Relaxed surfaces of Ca5Sb3K (P4/nmm)

Miller indices refer to the conventional cell with roughly a = 4.8 Å, c = 26.2 Å. A slab's termination, or an adsorbate's site, needn't be the most stable one. Unless it was free, the lattice is the bulk crystal's, which may come from another functional.

A (001) slab (10 Ca, 2 K and 6 Sb atoms), relaxed in r2SCAN+rVV10 with the first 10 atoms held:
18
Lattice="4.8492 0 0 0 4.8492 0 0 0 38.3963" pbc="T T F"
Sb 1.212 1.212 12.958
Ca 3.637 3.637 13.631
Ca 1.212 1.212 16.097
Sb 3.637 3.637 16.769
Ca 3.637 1.212 19.012
Ca 1.212 3.637 19.012
Sb 3.637 3.637 21.224
Ca 1.212 1.212 21.947
K 3.637 3.637 24.511
Sb 1.212 1.212 25.617
Ca 3.637 3.637 7.935
Sb 1.212 1.212 8.435
Ca 3.637 1.212 10.716
Ca 1.212 3.637 10.716
Ca 3.637 1.212 27.563
Ca 1.212 3.637 27.563
Sb 3.637 3.637 29.502
K 1.212 1.212 30.787

A (101) slab (30 Ca, 6 K and 18 Sb atoms, net moment 0.8 μB), relaxed in r2SCAN+rVV10 with the first 22 atoms held:
54
Lattice="4.8492 0 0 0 25.8584 0 0 0 29.5743" pbc="T T F"
Ca 1.212 14.958 11.993
Ca 1.212 3.47 12.268
Ca 3.637 17.841 12.543
Ca 3.637 6.354 12.818
Sb 3.637 21.446 13.231
Ca 1.212 9.217 13.365
Ca 1.212 23.358 13.596
Sb 1.212 12.3 13.954
K 3.637 0.498 14.169
Ca 3.637 14.503 14.374
Sb 3.637 3.726 14.785
Sb 1.212 16.676 14.789
Ca 1.212 5.899 15.2
K 1.212 19.904 15.405
Sb 3.637 8.102 15.621
Ca 3.637 22.903 15.978
Ca 3.637 11.185 16.209
Sb 1.212 24.815 16.343
Ca 1.212 14.049 16.756
Ca 1.212 2.561 17.031
Ca 3.637 16.932 17.306
Ca 3.637 5.444 17.582
Ca 1.212 23.792 8.036
Ca 3.637 6.978 8.089
Sb 3.637 22.01 8.312
Ca 3.637 18.982 8.56
Ca 1.212 10.06 9.108
K 3.637 1.442 9.155
Ca 3.637 15.08 9.374
Sb 1.212 13.064 9.519
Sb 1.212 17.524 9.948
Sb 3.637 4.599 10.234
Ca 1.212 6.617 10.497
K 1.212 20.878 10.753
Sb 3.637 8.937 10.861
Ca 3.637 23.705 10.897
Sb 1.212 25.547 11.194
Ca 3.637 12.086 11.545
Ca 1.212 8.317 18.029
Sb 3.637 20.714 18.38
Sb 1.212 11.465 18.713
Ca 1.212 22.555 18.677
K 3.637 25.383 18.822
Ca 3.637 13.785 19.077
Sb 1.212 15.803 19.34
Sb 3.637 2.879 19.626
Sb 3.637 7.338 20.055
Ca 1.212 5.323 20.2
K 1.212 18.96 20.42
Ca 3.637 10.342 20.467
Ca 1.212 1.42 21.014
Sb 1.212 24.25 21.262
Ca 1.212 13.424 21.485
Ca 3.637 22.469 21.539

A (112) slab (40 Ca, 8 K and 24 Sb atoms, net moment 0.3 μB), relaxed in r2SCAN+rVV10:
72
Lattice="6.8578 0 0 0 26.3091 0 0 0 28.8014" pbc="T T F"
Ca 5.173 24.559 7.41
K 0.286 21.157 8.02
Sb 0.024 17.879 8.272
Ca 3.722 18.802 8.582
Sb 3.669 22.155 8.599
Ca 5.198 15.419 9.033
Ca 1.795 15.499 9.005
Sb 6.855 9.037 9.287
Ca 3.438 9.713 9.485
Sb 6.659 26.086 9.621
K 3.199 0.847 9.669
Ca 1.722 6.489 9.904
Ca 5.115 6.506 9.93
Sb 3.464 12.81 10.129
Ca 0.032 11.991 10.16
Ca 1.72 23.72 10.551
Ca 5.157 23.651 10.878
Ca 6.674 2.886 11.036
Sb 3.413 3.871 11.066
Sb 3.485 17.101 11.328
Ca 0.049 17.96 11.46
K 3.463 20.389 12.043
Sb 0.06 21.415 12.136
Sb 3.409 8.146 12.316
Ca 1.768 14.549 12.305
Ca 5.157 14.539 12.34
Ca 0.002 8.818 12.496
Sb 3.371 25.003 13.04
Ca 1.696 5.481 13.207
Ca 5.08 5.506 13.246
Ca 3.454 11.251 13.168
Sb 0.025 11.919 13.383
K 6.822 25.973 13.394
Ca 3.39 2.156 14
Sb 6.81 2.908 14.286
Ca 1.713 22.746 14.374
Ca 5.145 22.722 14.427
Sb 0.048 16.251 14.516
Ca 3.468 17.003 14.802
Sb 6.833 7.24 15.419
K 0.036 19.495 15.407
Ca 3.404 7.908 15.634
Ca 1.778 13.653 15.555
Ca 5.162 13.678 15.594
Sb 3.487 20.465 15.761
Ca 6.856 10.341 16.305
Ca 1.701 4.62 16.462
Ca 5.089 4.61 16.496
Sb 3.448 11.013 16.486
Sb 6.798 24.053 16.665
K 3.394 25.079 16.758
Ca 6.809 1.199 17.341
Sb 3.373 2.058 17.474
Sb 3.445 15.288 17.735
Ca 0.184 16.272 17.765
Ca 1.7 21.817 17.923
Ca 5.137 21.748 18.25
Ca 6.826 7.168 18.642
Sb 3.394 6.349 18.673
Ca 1.743 12.653 18.871
Ca 5.136 12.67 18.897
K 3.659 18.312 19.133
Sb 0.199 19.382 19.18
Ca 3.42 9.446 19.316
Sb 0.003 10.122 19.514
Ca 1.659 3.74 19.768
Ca 5.063 3.66 19.796
Ca 3.136 0.356 20.219
Sb 3.189 23.313 20.202
Sb 6.834 1.28 20.53
K 6.572 24.311 20.781
Ca 1.685 20.909 21.391

A (213) slab (50 Ca, 10 K and 30 Sb atoms, net moment 4 μB), relaxed in r2SCAN+rVV10 with the first 34 atoms held:
90
Lattice="10.8431 0 0 -2.1686 26.2196 0 0 0 26.1485" pbc="T T F"
Ca 4.879 7.189 11.155
K 7.048 24.473 11.206
Ca 7.048 1.48 11.499
Ca 2.711 10.302 11.478
Ca 9.217 18.877 11.52
Ca 0.542 13.395 11.805
Sb 8.132 8.159 12.026
Sb 7.048 21.289 12.021
Sb -0.542 25.814 11.982
Sb 4.879 3.634 12.066
Ca 3.795 16.053 12.243
Ca 10.301 1.749 12.549
Ca 5.964 10.571 12.528
Ca 1.626 19.146 12.57
K 8.132 4.975 12.842
Ca -0.542 22.259 12.892
Sb 3.795 13.013 13.022
Sb 7.048 16.973 13.127
Ca 0.542 7.727 13.256
K 2.711 25.011 13.307
Ca 2.711 2.018 13.599
Ca 9.217 10.84 13.578
Ca 4.879 19.415 13.62
Ca 7.048 13.933 13.905
Sb 8.132 0.132 14.082
Sb 3.795 8.697 14.127
Sb 2.711 21.827 14.122
Sb 0.542 4.172 14.167
Ca -0.542 16.591 14.344
Ca 5.964 2.287 14.65
Ca 1.626 11.109 14.629
Ca 8.132 19.685 14.671
K 3.795 5.513 14.943
Ca 5.964 22.797 14.993
Sb 8.247 24.374 7.721
Ca 5.868 26.144 8.031
K 0.926 23.813 8.139
Sb 6.109 7.252 8.177
Ca 3.428 9.096 8.31
K 5.818 3.915 8.374
Ca -0.718 18.193 8.398
Ca 1.935 14.979 8.493
Ca 0.561 0.659 9.04
Sb 1.878 11.982 8.985
Sb 4.819 16.007 9.189
Ca 8.493 21.746 9.183
Ca 2.677 18.371 9.339
Ca 8.953 6.406 9.472
Ca 6.932 9.789 9.465
Sb 9.157 2.823 9.665
Ca 4.772 12.965 9.984
Sb 0.591 20.755 9.973
Sb 3.792 25.065 9.964
Sb 1.377 7.633 10.154
Ca 3.832 0.97 10.308
Ca -0.405 10.196 10.262
Ca 6.08 18.652 10.282
Ca 7.886 15.525 10.397
K 1.625 4.322 10.537
Sb 8.068 12.466 10.993
Sb 0.462 16.448 10.97
Ca 3.671 21.991 10.996
Ca 7.172 7.996 15.152
Sb -0.462 13.538 15.178
Sb 2.775 17.52 15.156
K -1.625 25.665 15.611
Ca 9.179 2.797 15.84
Ca 2.957 14.461 15.752
Ca 4.763 11.335 15.866
Ca 0.405 19.79 15.886
Sb -1.377 22.353 15.994
Sb 7.051 4.922 16.185
Sb -0.591 9.231 16.175
Ca 6.071 17.021 16.165
Sb 3.855 0.944 16.483
Ca 3.911 20.197 16.683
Ca 1.89 23.58 16.677
Ca 8.166 11.615 16.81
Ca 2.351 8.241 16.965
Sb 6.024 13.979 16.96
Ca 1.608 3.108 17.108
Sb 8.965 18.004 17.163
Ca 8.908 15.007 17.655
Ca 0.718 11.794 17.75
Ca 7.416 20.89 17.838
K 5.025 26.072 17.775
K 9.917 6.173 18.01
Sb 4.734 22.734 17.972
Ca 4.975 3.842 18.118
Sb 2.596 5.613 18.428

A (100) slab (30 Ca, 6 K and 18 Sb atoms, net moment 1.6 μB), relaxed in r2SCAN+rVV10 with the first 18 atoms held:
54
Lattice="4.8492 0 0 0 25.3996 0 0 0 27.683" pbc="T T F"
Ca 1.212 0 12.629
Sb 3.637 1.946 12.629
Ca 3.637 5.616 12.629
Ca 1.212 8.551 12.629
Ca 3.637 11.467 12.629
Sb 3.637 14.605 12.629
Ca 1.212 16.848 12.629
Sb 3.637 19.06 12.629
K 3.637 22.347 12.629
Ca 3.637 0 15.054
K 1.212 3.053 15.054
Sb 1.212 6.339 15.054
Ca 3.637 8.551 15.054
Sb 1.212 10.794 15.054
Ca 1.212 13.933 15.054
Ca 3.637 16.848 15.054
Ca 1.212 19.783 15.054
Sb 1.212 23.453 15.054
Ca 1.212 0.633 6.992
K 3.637 22.356 7.362
Ca 1.212 16.933 7.505
Ca 1.212 8.526 7.647
Sb 3.637 2.307 7.7
Sb 3.637 14.7 8.095
Sb 3.637 19.069 8.091
Ca 3.637 5.291 8.308
Ca 3.637 11.692 8.256
Ca 3.637 0.106 9.881
Sb 1.212 23.631 9.893
Ca 1.212 20.017 10.003
Sb 1.212 6.356 10.146
Ca 3.637 8.549 10.177
Sb 1.212 10.774 10.165
Ca 1.212 14.028 10.191
Ca 3.637 16.927 10.218
K 1.212 2.943 10.264
K 3.637 22.456 17.419
Ca 1.212 8.472 17.465
Ca 3.637 11.372 17.492
Sb 3.637 14.625 17.518
Ca 1.212 16.851 17.506
Sb 3.637 19.044 17.537
Ca 3.637 5.382 17.68
Sb 3.637 1.769 17.79
Ca 1.212 25.294 17.802
Ca 1.212 13.707 19.427
Ca 1.212 20.108 19.375
Sb 1.212 6.33 19.592
Sb 1.212 10.7 19.588
Ca 3.637 16.874 20.036
Sb 1.212 23.092 19.983
Ca 3.637 8.466 20.178
K 1.212 3.044 20.321
Ca 3.637 24.767 20.691

A (100) slab (30 Ca, 6 K and 18 Sb atoms, net moment 2.4 μB), relaxed in r2SCAN+rVV10 with the first 18 atoms held:
54
Lattice="4.8492 0 0 0 25.3996 0 0 0 27.683" pbc="T T F"
Ca 1.212 0 12.629
Sb 3.637 1.946 12.629
Ca 3.637 5.616 12.629
Ca 1.212 8.551 12.629
Ca 3.637 11.467 12.629
Sb 3.637 14.605 12.629
Ca 1.212 16.848 12.629
Sb 3.637 19.06 12.629
K 3.637 22.347 12.629
Ca 3.637 0 15.054
K 1.212 3.053 15.054
Sb 1.212 6.339 15.054
Ca 3.637 8.551 15.054
Sb 1.212 10.794 15.054
Ca 1.212 13.933 15.054
Ca 3.637 16.848 15.054
Ca 1.212 19.783 15.054
Sb 1.212 23.453 15.054
Ca 1.212 0.637 7.068
Ca 1.212 16.912 7.498
K 3.637 22.34 7.451
Ca 1.212 8.46 7.597
Sb 3.637 2.299 7.699
Sb 3.637 14.698 8.092
Sb 3.637 19.057 8.089
Ca 3.637 5.344 8.182
Ca 3.637 11.687 8.238
Ca 3.637 0.137 9.902
Sb 1.212 23.657 9.858
Ca 1.212 19.97 10.016
Sb 1.212 6.358 10.187
Ca 3.637 8.544 10.186
Sb 1.212 10.775 10.169
Ca 1.212 14.017 10.189
Ca 3.637 16.914 10.217
K 1.212 2.984 10.258
K 3.637 22.415 17.425
Ca 1.212 8.486 17.466
Ca 3.637 11.383 17.494
Sb 3.637 14.625 17.514
Ca 1.212 16.856 17.497
Sb 3.637 19.042 17.495
Ca 3.637 5.429 17.667
Sb 3.637 1.743 17.825
Ca 1.212 25.263 17.781
Ca 1.212 13.713 19.445
Ca 1.212 20.056 19.501
Sb 1.212 6.343 19.594
Sb 1.212 10.701 19.591
Sb 1.212 23.1 19.984
Ca 3.637 16.94 20.086
K 1.212 3.059 20.232
Ca 3.637 8.487 20.185
Ca 3.637 24.763 20.615

A (213) slab (50 Ca, 10 K and 30 Sb atoms, net moment 4 μB), relaxed in r2SCAN+rVV10 with the first 32 atoms held:
90
Lattice="10.8431 0 0 -2.1686 26.2196 0 0 0 25.9591" pbc="T T F"
Ca 5.964 17.129 11.098
Ca 1.626 2.825 11.404
Ca 8.132 11.647 11.383
Ca 3.795 20.223 11.425
K 10.301 6.051 11.697
Ca 1.626 23.335 11.747
Sb 5.964 14.089 11.877
Sb 9.217 18.05 11.982
Ca 2.711 8.804 12.111
K 4.879 26.087 12.161
Ca 0.542 11.916 12.433
Ca 4.879 3.094 12.454
Ca 7.048 20.492 12.475
Ca 9.217 15.01 12.76
Sb 10.301 1.209 12.937
Sb 2.711 5.249 13.022
Sb 5.964 9.773 12.982
Sb 4.879 22.903 12.977
Ca 1.626 17.667 13.199
Ca 8.132 3.363 13.505
Ca 3.795 12.185 13.484
Ca -0.542 20.761 13.526
K 5.964 6.59 13.798
Ca 8.132 23.873 13.848
Sb 1.626 14.627 13.978
Sb 4.879 18.588 14.082
Ca 9.217 9.342 14.212
K 2.711 0.406 14.262
Ca 7.048 12.454 14.534
Ca 0.542 3.632 14.555
Ca 2.711 21.03 14.576
Ca 4.879 15.548 14.861
K 2.991 24.815 7.414
Ca 2.388 2.034 7.902
Sb 7.229 17.214 8.073
Ca 8.994 10.852 8.24
Ca 4.496 19.101 8.251
Ca 0.892 7.483 8.559
Sb 5.976 26.092 8.749
Sb 0.721 4.349 8.783
Ca 6.006 2.006 8.899
Ca 7.29 14.304 8.946
Sb 2.94 21.844 8.974
Sb 3.717 8.732 9.089
Ca 1.571 11.044 9.124
Ca -0.604 16.624 9.335
Ca 7.988 19.788 9.416
K 3.96 5.392 9.464
Sb -0.541 13.525 9.789
Ca 9.302 2.502 9.876
Ca 5.729 23.124 9.869
K -1.71 25.453 9.996
Sb 2.514 17.512 10.08
Ca 4.988 11.299 10.166
Ca 0.684 20.151 10.244
Ca 6.763 8.08 10.397
Sb 3.698 0.67 10.53
Sb 7.064 4.593 10.783
Sb -0.658 9.249 10.802
Ca 2.63 14.533 10.863
Sb -1.665 22.308 11.031
Sb 1.665 10.369 14.928
Ca 8.213 18.144 15.096
Sb 5.948 1.864 15.176
Sb 0.658 23.427 15.157
Sb 9.314 5.787 15.429
Ca 4.08 24.597 15.562
Ca -0.684 12.526 15.715
Ca 5.855 21.378 15.794
Sb 8.329 15.165 15.879
K 1.71 7.224 15.963
Ca 3.71 3.956 16.083
Ca 5.115 9.552 16.09
Sb 0.541 19.151 16.17
K 9.052 1.065 16.495
Ca 2.855 12.889 16.543
Ca 0.604 16.053 16.624
Ca -1.571 21.633 16.835
Sb 7.126 23.945 16.87
Sb 7.903 10.833 16.986
Ca 3.553 18.373 17.013
Ca 7.006 4.451 17.06
Sb 1.448 2.108 17.176
Sb 4.867 6.585 17.21
Ca -0.892 25.194 17.4
Ca 6.347 13.575 17.708
Ca 1.849 21.824 17.72
Sb 3.614 15.462 17.886
Ca -0.219 4.423 18.057
K 7.852 7.862 18.545

A (113) slab (40 Ca, 8 K and 24 Sb atoms, net moment 0.9 μB), relaxed in r2SCAN+rVV10 with the first 36 atoms held:
72
Lattice="6.8578 0 0 3.4289 27.4036 0 0 0 26.8113" pbc="T T F"
Sb 3.429 18.31 11.026
Sb 6.858 27.277 10.958
Sb 3.429 9.362 11.101
Ca 6.858 18.98 11.297
K 6.858 0.899 11.373
Ca 6.858 9.985 11.354
Ca 1.714 6.639 11.848
Ca 5.143 6.639 11.848
Ca 5.143 15.616 11.785
Ca 8.572 15.616 11.785
Ca 5.143 24.829 11.817
Ca 8.572 24.829 11.817
Ca 3.429 3.275 12.336
Ca 3.429 12.27 12.279
K 3.429 21.356 12.26
Sb 6.858 12.894 12.532
Sb 6.858 3.945 12.607
Sb 6.858 22.382 12.675
Sb 3.429 25.99 14.136
Sb 6.858 17.023 14.204
Sb 6.858 8.074 14.28
Ca 3.429 8.698 14.532
Ca 3.429 17.693 14.476
K 6.858 27.015 14.552
Ca 1.714 5.352 15.027
Ca 5.143 5.352 15.027
Ca 5.143 14.329 14.963
Ca 8.572 14.329 14.963
Ca 5.143 23.542 14.995
Ca 8.572 23.542 14.995
K 6.858 20.069 15.438
Ca 6.858 1.988 15.514
Ca 6.858 10.983 15.458
Sb 3.429 11.606 15.71
Sb 3.429 2.658 15.785
Sb 3.429 21.095 15.853
K 3.429 2.677 7.195
Sb 6.858 1.587 7.777
Sb 6.858 10.496 8.182
Sb 6.858 19.516 8.182
Ca 3.429 11.178 8.439
Ca 5.113 26.569 8.413
Ca 8.602 26.569 8.413
Ca 1.735 7.908 8.646
Ca 5.122 7.908 8.646
Ca 5.133 16.97 8.59
Ca 8.583 16.97 8.59
Ca 3.429 20.396 8.578
K 6.858 22.833 8.782
Ca 6.858 13.35 9.331
Sb 3.429 23.906 9.299
Ca 6.858 4.233 9.388
Sb 3.429 14.193 9.389
Sb 3.429 5.242 9.546
Sb 3.429 15.726 17.265
Sb 3.429 6.775 17.423
Ca 6.858 16.735 17.423
Ca 6.858 7.618 17.48
Sb 6.858 24.465 17.512
K 3.429 25.539 18.029
Ca 3.429 0.572 18.233
Ca 1.725 3.998 18.221
Ca 5.133 3.998 18.221
Ca 1.735 13.06 18.166
Ca 5.122 13.06 18.166
Ca 3.429 9.79 18.372
Ca 5.173 21.803 18.398
Ca 8.542 21.803 18.398
Sb 6.858 1.452 18.63
Sb 6.858 10.472 18.63
Sb 6.858 19.381 19.034
K 3.429 18.291 19.616

A (102) slab (30 Ca, 6 K and 18 Sb atoms, net moment 0.3 μB), relaxed in r2SCAN+rVV10 with the first 20 atoms held:
54
Lattice="4.8492 0 0 0 27.1882 0 0 0 28.805" pbc="T T F"
Ca 3.637 11.719 11.965
Ca 3.637 5.827 12.31
K 3.637 27.013 12.614
K 1.212 20.444 12.701
Ca 1.212 14.443 13.005
Ca 1.212 8.55 13.35
Sb 3.637 2.895 13.786
Ca 3.637 23.296 13.79
Ca 3.637 17.185 14.052
Sb 1.212 11.482 14.47
Sb 1.212 25.115 14.484
Ca 1.212 4.962 14.575
Ca 3.637 13.578 15.27
Sb 3.637 7.057 15.375
Sb 3.637 20.613 15.361
Ca 1.212 1.355 15.793
Sb 1.212 15.644 16.059
Ca 1.212 22.431 16.055
Ca 3.637 9.989 16.495
Ca 3.637 4.097 16.84
K 3.637 1.711 7.846
Ca 3.637 7.349 7.763
K 1.212 21.617 8.041
Ca 1.212 16.21 8.448
Ca 3.637 25.239 8.791
Ca 1.212 10.172 9.248
Sb 3.637 4.607 9.43
Sb 1.212 27.001 9.694
Ca 3.637 18.78 10.011
Ca 1.212 6.514 10.068
Sb 1.212 13.159 10.061
Sb 3.637 22.511 10.64
Ca 3.637 15.093 10.703
Sb 3.637 8.764 10.826
Ca 1.212 2.999 11.205
Ca 1.212 24.349 11.323
Sb 1.212 17.321 11.546
K 3.637 25.106 17.015
K 1.212 18.716 17.373
Ca 1.212 12.819 17.59
Ca 1.212 6.765 17.756
Sb 3.637 1.054 18.416
Ca 3.637 21.509 18.56
Sb 1.212 9.847 19.015
Ca 3.637 15.789 19.056
Sb 1.212 23.309 19.135
Ca 1.212 3.366 19.359
Ca 1.212 26.452 19.419
Sb 3.637 5.402 19.642
Sb 3.637 18.86 20.041
Ca 3.637 8.301 20.233
Ca 3.637 12.208 20.254
Sb 1.212 14.132 20.34
Ca 1.212 20.302 21.036

A (212) slab (50 Ca, 10 K and 30 Sb atoms, net moment 4 μB), relaxed in r2SCAN+rVV10 with the first 36 atoms held:
90
Lattice="10.8431 0 0 2.1686 25.7673 0 0 0 26.2895" pbc="T T F"
Sb 0.542 3.47 11.214
Ca 9.217 10.163 11.171
Sb 7.048 16.313 11.221
Ca 10.301 21.6 11.418
Ca 5.964 1.551 11.541
Sb 3.795 7.983 11.543
Ca 7.048 13.22 11.749
Ca 4.879 18.707 11.912
K 3.795 4.743 12.096
K 2.711 24.309 12.055
Ca 1.626 10.346 12.24
Ca 10.301 15.833 12.403
Ca 9.217 1.734 12.61
Sb 2.711 21.07 12.609
Ca 7.048 7.452 12.734
Sb 10.301 12.739 12.931
Sb 5.964 25.583 12.938
Ca 8.132 18.889 12.981
Ca 4.879 10.528 13.309
Sb 7.048 3.835 13.352
Sb 2.711 16.678 13.358
Ca 5.964 21.965 13.556
Ca 1.626 1.916 13.679
Sb 10.301 8.348 13.681
Ca 2.711 13.585 13.887
Ca 11.385 19.072 14.05
K 10.301 5.108 14.234
K 9.217 24.674 14.193
Ca 8.132 10.711 14.377
Ca 5.964 16.198 14.54
Ca 4.879 2.099 14.748
Sb 9.217 21.435 14.746
Ca 2.711 7.817 14.872
Sb 10.301 0.18 15.076
Sb 5.964 13.104 15.069
Ca 3.795 19.254 15.119
K 11.682 23.595 7.198
Ca 9.713 9.495 7.871
Ca 6.719 1.136 7.973
Sb 3.844 24.735 8.637
Ca 8.518 15.108 8.665
Sb 11.615 20.651 8.724
Ca 5.969 18.155 8.819
Sb 8.329 12.092 8.865
Ca 10.358 1.059 8.992
Ca 2.61 9.631 9.001
Sb 5.054 3.353 9.072
Ca 5.224 6.494 9.068
Ca 9.434 18.63 9.22
Sb 11.382 15.955 9.401
Ca 3.567 21.77 9.573
Sb 8.111 7.601 9.695
K 7.003 23.88 9.829
K 8.297 4.268 9.87
Ca 6.041 10.109 9.864
Ca 11.329 12.875 9.876
Ca 2.79 1.456 10.033
Sb 10.218 25.32 10.44
Sb 6.974 20.584 10.497
Ca 3.54 15.393 10.569
Ca 1.744 18.544 10.627
Ca 11.185 6.915 10.858
Sb 3.7 12.311 10.882
Sb 9.312 17.107 15.407
Ca 12.669 22.503 15.431
Ca 11.268 10.874 15.662
Ca 9.471 14.025 15.721
Sb 2.794 4.097 15.849
Sb 6.038 8.833 15.793
Ca 8.053 2.194 16.257
Ca 1.683 16.543 16.414
Ca 6.97 19.308 16.425
K 4.715 25.15 16.419
K 6.009 5.537 16.461
Sb 4.901 21.817 16.595
Ca 9.445 7.648 16.716
Sb 1.63 13.463 16.888
Ca 3.578 10.788 17.07
Sb 5.789 0.298 17.217
Ca 7.788 22.923 17.222
Ca 0.485 2.591 17.298
Ca 10.401 19.786 17.288
Sb 4.682 17.326 17.425
Ca 7.043 11.263 17.47
Sb 1.397 8.766 17.566
Ca 4.494 14.309 17.625
Sb 9.167 4.682 17.653
Ca 4.124 2.515 18.317
Ca 3.299 19.922 18.419
K 1.33 5.823 19.091

A (114) slab (40 Ca, 8 K and 24 Sb atoms, net moment 4 μB), relaxed in r2SCAN+rVV10 with the first 26 atoms held:
72
Lattice="6.8578 0 0 0 28.8662 0 0 0 27.6089" pbc="T T F"
Sb 3.429 14.327 11.707
Sb 0 28.742 11.697
Ca 0 14.964 12.051
Ca 1.714 11.567 12.165
Ca 5.143 11.567 12.165
Ca 3.429 8.186 12.288
Sb 0 8.778 12.608
Sb 0 23.247 12.627
Ca 1.714 20.72 13.211
Ca 5.143 20.72 13.211
K 3.429 24.221 13.153
K 3.429 17.219 13.269
Sb 0 3.796 13.814
Sb 0 18.193 13.795
Ca 3.429 4.388 14.134
Ca 1.714 1.008 14.257
Ca 5.143 1.008 14.257
Ca 0 26.476 14.371
Sb 0 12.698 14.724
Sb 3.429 27.113 14.715
Ca 3.429 13.335 15.068
Ca 1.714 9.937 15.182
Ca 5.143 9.937 15.182
Ca 0 6.557 15.305
Sb 3.429 7.149 15.625
Sb 3.429 21.618 15.644
Sb 0 6.844 8.093
Ca 1.748 4.263 8.234
Ca 5.11 4.263 8.234
Ca 3.429 7.5 8.405
Ca 0 0.826 8.701
Sb 3.429 1.491 8.742
Sb 0 15.804 8.993
Ca 1.727 13.246 9.128
Ca 5.13 13.246 9.128
Ca 0 9.575 9.495
Ca 3.429 16.627 9.485
Sb 3.429 10.389 9.643
Sb 3.429 25.164 9.715
K 0 25.847 9.884
K 0 18.993 10.013
Ca 1.758 22.653 9.996
Ca 5.1 22.653 9.996
Sb 3.429 19.962 10.642
Sb 3.429 5.367 10.886
Ca 3.429 27.962 11.141
Ca 0 5.958 11.203
Ca 1.761 2.59 11.283
Ca 5.096 2.59 11.283
K 0 15.585 16.329
Ca 1.723 18.902 16.378
Ca 5.134 18.902 16.378
K 0 22.42 16.505
Sb 3.429 2.168 16.795
Sb 3.429 16.339 16.841
Ca 0 2.987 16.943
Ca 3.429 24.852 16.862
Ca 1.728 28.196 17.288
Ca 5.13 28.196 17.288
Sb 0 25.633 17.463
Sb 3.429 11.03 17.637
Ca 0 12.011 17.879
Ca 3.429 5.033 18.061
Ca 1.737 8.306 18.208
Ca 5.121 8.306 18.208
Sb 0 5.696 18.412
Sb 0 19.273 18.904
Ca 1.692 16.666 19.482
Ca 5.166 16.666 19.482
K 3.429 20.743 19.51
Sb 0 14.226 19.979
K 3.429 13.048 20.452

A (201) slab (50 Ca, 10 K and 30 Sb atoms, net moment 1.6 μB), relaxed in r2SCAN+rVV10 with the first 34 atoms held:
90
Lattice="4.8492 0 0 0 51.0301 0 0 0 27.6281" pbc="T T F"
Sb 1.212 39.709 11.581
Ca 1.212 16.426 11.795
Ca 3.637 41.942 11.795
Sb 1.212 44.143 12.005
Ca 3.637 19.348 12.074
K 1.212 47.415 12.317
Sb 3.637 23.001 12.422
Ca 1.212 24.939 12.607
Ca 3.637 50.454 12.607
Sb 1.212 1.362 12.792
K 3.637 27.978 12.897
Ca 1.212 5.015 13.141
Sb 3.637 31.25 13.21
Ca 3.637 7.937 13.42
Ca 1.212 33.452 13.42
Sb 3.637 35.685 13.633
Ca 1.212 10.839 13.697
Ca 3.637 38.809 13.931
Sb 1.212 13.963 13.995
Ca 3.637 16.196 14.208
Ca 1.212 41.711 14.208
Sb 1.212 18.398 14.418
Ca 3.637 44.633 14.487
K 1.212 21.67 14.731
Sb 3.637 48.286 14.836
Ca 3.637 24.709 15.021
Ca 1.212 50.224 15.021
Sb 1.212 26.646 15.206
K 3.637 2.233 15.311
Sb 3.637 5.504 15.623
Ca 1.212 30.299 15.555
Ca 1.212 7.706 15.833
Ca 3.637 33.221 15.833
Sb 3.637 9.939 16.047
Ca 3.637 0.204 7.34
Sb 1.212 1.944 7.887
K 3.637 28.474 7.871
Ca 1.212 33.883 8.282
Ca 3.637 8.25 8.44
Sb 3.637 31.7 8.66
Ca 1.212 4.973 8.766
Ca 3.637 16.709 9.094
Sb 3.637 36.048 9.083
Ca 1.212 42.411 9.188
Ca 1.212 11.418 9.33
Sb 1.212 14.415 9.463
Ca 3.637 39.03 9.541
K 1.212 21.997 9.754
Sb 3.637 48.835 9.831
Sb 1.212 18.74 9.902
Ca 3.637 25.248 9.928
Ca 3.637 45.454 9.978
Ca 1.212 50.673 9.971
Sb 1.212 27.084 10.235
K 3.637 2.505 10.515
Ca 1.212 30.63 10.574
Sb 3.637 5.888 10.78
Ca 1.212 8.095 10.981
Ca 3.637 33.624 10.992
Sb 3.637 10.311 11.174
Ca 1.212 36.487 11.25
Ca 3.637 13.577 11.511
Ca 1.212 36.071 16.118
Ca 3.637 13.161 16.378
Sb 1.212 39.337 16.454
Ca 1.212 16.024 16.636
Ca 3.637 41.552 16.647
Sb 1.212 43.759 16.848
Ca 3.637 19.018 17.054
K 1.212 47.143 17.113
Sb 3.637 22.564 17.393
Ca 1.212 4.194 17.65
Ca 1.212 24.4 17.7
Sb 3.637 30.908 17.726
Ca 3.637 50.005 17.658
Sb 1.212 0.812 17.797
K 3.637 27.651 17.874
Ca 1.212 10.618 18.087
Sb 3.637 35.233 18.166
Ca 3.637 38.23 18.298
Ca 3.637 7.237 18.44
Sb 1.212 13.6 18.545
Ca 1.212 32.939 18.534
Ca 3.637 44.674 18.862
Sb 1.212 17.948 18.968
Ca 1.212 41.397 19.188
Ca 3.637 15.765 19.346
Sb 3.637 47.704 19.741
K 1.212 21.174 19.757
Ca 1.212 49.444 20.288
